Relaxed crystal structures

CuAsSe (Cmc21), relaxed in r2SCAN+rVV10:
{"group": "Cmc2_1", "cell": {"a": 11.717, "b": 6.725, "c": 6.438}, "sites": [["Cu", "8b", 0.1667, 0.8304, 0], ["Se", "8b", 0.1683, 0.8334, 0.3714], ["As", "4a", 0, 0.3415, -0.0104], ["As", "4a", 0, 0.3122, 0.3755]]}

In4As2Se3 (P3m1), relaxed in r2SCAN+rVV10:
{"group": "P3m1", "cell": {"a": 4.18, "c": 32.767}, "sites": [["Se", "1a", 0, 0, 0], ["In", "1b", "1/3", "2/3", 0.0336], ["As", "1b", "1/3", "2/3", 0.1129], ["In", "1c", "2/3", "1/3", 0.1425], ["As", "1c", "2/3", "1/3", 0.2219], ["In", "1a", 0, 0, 0.2516], ["As", "1a", 0, 0, 0.3309], ["In", "1b", "1/3", "2/3", 0.3603], ["Se", "1b", "1/3", "2/3", 0.4385], ["In", "1c", "2/3", "1/3", 0.486], ["Se", "1a", 0, 0, 0.5258], ["Se", "1b", "1/3", "2/3", 0.6091], ["In", "1c", "2/3", "1/3", 0.6427], ["As", "1c", "2/3", "1/3", 0.722], ["In", "1a", 0, 0, 0.7513], ["Se", "1a", 0, 0, 0.8295], ["In", "1b", "1/3", "2/3", 0.8769], ["Se", "1c", "2/3", "1/3", 0.9168]]}
